Relaxed crystal structures

CuAlSi2As4 (Pmn21), relaxed in r2SCAN:
{"group": "Pmn2_1", "cell": {"a": 7.703, "b": 6.796, "c": 6.442}, "sites": [["Si", "4b", 0.2503, 0.1578, 0], ["Al", "2a", 0, 0.3257, 0.5012], ["Cu", "2a", 0, 0.6671, 0.0078], ["As", "2a", 0, 0.3371, 0.8852], ["As", "2a", 0, 0.6686, 0.373], ["As", "4b", 0.2409, 0.8349, 0.8696]]}

Li2CuSiS4 (Pmn21), relaxed in r2SCAN:
{"group": "Pmn2_1", "cell": {"a": 7.488, "b": 6.46, "c": 6.299}, "sites": [["Li", "4b", 0.2557, 0.1695, 0.99], ["Cu", "2a", 0, 0.3411, 0.4861], ["Si", "2a", 0, 0.6441, 0.9804], ["S", "2a", 0, 0.3396, 0.8593], ["S", "2a", 0, 0.6475, 0.3197], ["S", "4b", 0.2331, 0.8056, 0.8749]]}

CuGeSi3As3 (Pmn21), relaxed in r2SCAN:
{"group": "Pmn2_1", "cell": {"a": 7.718, "b": 6.727, "c": 6.438}, "sites": [["Si", "4b", 0.2563, 0.165, 0], ["Ge", "2a", 0, 0.333, 0.4984], ["Cu", "2a", 0, 0.6614, 0.0145], ["As", "2a", 0, 0.3325, 0.8848], ["Si", "2a", 0, 0.6674, 0.365], ["As", "4b", 0.239, 0.8336, 0.8747]]}

K3CuGeSi3 (Pmn21), relaxed in r2SCAN:
{"group": "Pmn2_1", "cell": {"a": 11.971, "b": 5.714, "c": 6.629}, "sites": [["K", "4b", 0.2639, 0.8363, 0], ["K", "2a", 0, 0.5613, 0.4944], ["Cu", "2a", 0, 0.686, -0.0106], ["Ge", "2a", 0, 0.0475, 0.1974], ["Si", "2a", 0, 0.0449, 0.8095], ["Si", "4b", 0.1044, 0.3338, 0.9904]]}

K2NaCuGeSi3 (Pmn21), relaxed in r2SCAN:
{"group": "Pmn2_1", "cell": {"a": 12.384, "b": 5.641, "c": 6.142}, "sites": [["K", "4b", 0.2586, 0.8145, 0], ["Na", "2a", 0, 0.551, 0.4994], ["Cu", "2a", 0, 0.6687, 0.9933], ["Ge", "2a", 0, 0.0297, 0.2229], ["Si", "2a", 0, 0.0257, 0.7974], ["Si", "4b", 0.1008, 0.3148, 0.9936]]}

K3CuSnSi3 (Pmn21), relaxed in r2SCAN:
{"group": "Pmn2_1", "cell": {"a": 12.243, "b": 5.811, "c": 6.841}, "sites": [["K", "4b", 0.2586, 0.8328, 0], ["K", "2a", 0, 0.5585, 0.4902], ["Cu", "2a", 0, 0.681, 0.9611], ["Sn", "2a", 0, 0.0481, 0.2002], ["Si", "2a", 0, 0.0391, 0.7969], ["Si", "4b", 0.1028, 0.336, 0.9561]]}

KNa2CuGe3Si (Pmn21), relaxed in r2SCAN:
{"group": "Pmn2_1", "cell": {"a": 10.259, "b": 5.771, "c": 6.549}, "sites": [["Na", "4b", 0.2671, 0.8668, 0], ["K", "2a", 0, 0.5799, 0.4881], ["Cu", "2a", 0, 0.7133, -0.0162], ["Ge", "2a", 0, 0.066, 0.1963], ["Si", "2a", 0, 0.0637, 0.7999], ["Ge", "4b", 0.1299, 0.3571, 0.9842]]}

Na3CuGeSi3 (Pmn21), relaxed in r2SCAN:
{"group": "Pmn2_1", "cell": {"a": 11.149, "b": 5.592, "c": 5.453}, "sites": [["Na", "4b", 0.2459, 0.8084, 0], ["Na", "2a", 0, 0.5322, 0.4957], ["Cu", "2a", 0, 0.6769, 0.9905], ["Ge", "2a", 0, 0.0232, 0.2735], ["Si", "2a", 0, 0.0267, 0.7457], ["Si", "4b", 0.1096, 0.3105, 0.9971]]}

Na2BaCuGaSi3 (Pmn21), relaxed in r2SCANh:
{"group": "Pmn2_1", "cell": {"a": 10.091, "b": 5.745, "c": 6.523}, "sites": [["Na", "4b", 0.2614, 0.88, 0], ["Ba", "2a", 0, 0.5739, 0.493], ["Cu", "2a", 0, 0.7173, 0.9781], ["Ga", "2a", 0, 0.0703, 0.1995], ["Si", "2a", 0, 0.081, 0.7989], ["Si", "4b", 0.1234, 0.3668, 0.989]]}

K2BaCuGaSi3 (Pmn21), relaxed in r2SCANh:
{"group": "Pmn2_1", "cell": {"a": 12.156, "b": 5.756, "c": 6.489}, "sites": [["K", "4b", 0.2558, 0.8511, 0], ["Ba", "2a", 0, 0.5508, 0.4933], ["Cu", "2a", 0, 0.7026, 0.9767], ["Ga", "2a", 0, 0.0532, 0.1982], ["Si", "2a", 0, 0.0643, 0.7978], ["Si", "4b", 0.1025, 0.3508, 0.986]]}

Na2BaCuAlSi3 (Pmn21), relaxed in r2SCANh:
{"group": "Pmn2_1", "cell": {"a": 10.203, "b": 5.765, "c": 6.558}, "sites": [["Na", "4b", 0.26, 0.8775, 0], ["Ba", "2a", 0, 0.5724, 0.4956], ["Cu", "2a", 0, 0.7188, 0.9752], ["Al", "2a", 0, 0.0712, 0.1896], ["Si", "2a", 0, 0.0812, 0.7944], ["Si", "4b", 0.1223, 0.3687, 0.9839]]}

Na2BaCuGaSi3 (Pmn21), relaxed in r2SCAN:
{"group": "Pmn2_1", "cell": {"a": 10.089, "b": 5.74, "c": 6.53}, "sites": [["Na", "4b", 0.2619, 0.8807, 0], ["Ba", "2a", 0, 0.5744, 0.4922], ["Cu", "2a", 0, 0.718, 0.9776], ["Ga", "2a", 0, 0.0701, 0.1991], ["Si", "2a", 0, 0.0806, 0.7981], ["Si", "4b", 0.1236, 0.3682, 0.9879]]}

Na2BaCuGaSi3 (Pmn21), relaxed in r2SCAN:
{"group": "Pmn2_1", "cell": {"a": 6.404, "b": 5.737, "c": 10.243}, "sites": [["Na", "2a", 0, 0.8803, 0.268], ["Na", "2a", 0, 0.8813, 0.7434], ["Ba", "2a", 0, 0.4238, 0.5107], ["Cu", "2a", 0, 0.7242, 0], ["Ga", "2a", 0, 0.3755, 0.1452], ["Si", "2a", 0, 0.3664, 0.8843], ["Si", "4b", 0.1932, 0.0782, 1.0058]]}

Na2BaCuGaSi3 (Pmn21), relaxed in r2SCAN:
{"group": "Pmn2_1", "cell": {"a": 5.438, "b": 5.665, "c": 12.206}, "sites": [["Na", "2a", 0, 0.7703, 0.245], ["Ba", "2a", 0, 0.7996, 0.7632], ["Na", "2a", 0, 0.4848, 0.4932], ["Cu", "2a", 0, 0.6731, 0.0095], ["Ga", "2a", 0, 0.2891, 0.1173], ["Si", "2a", 0, 0.2948, 0.912], ["Si", "4b", 0.2696, 0.0084, 0.0039]]}
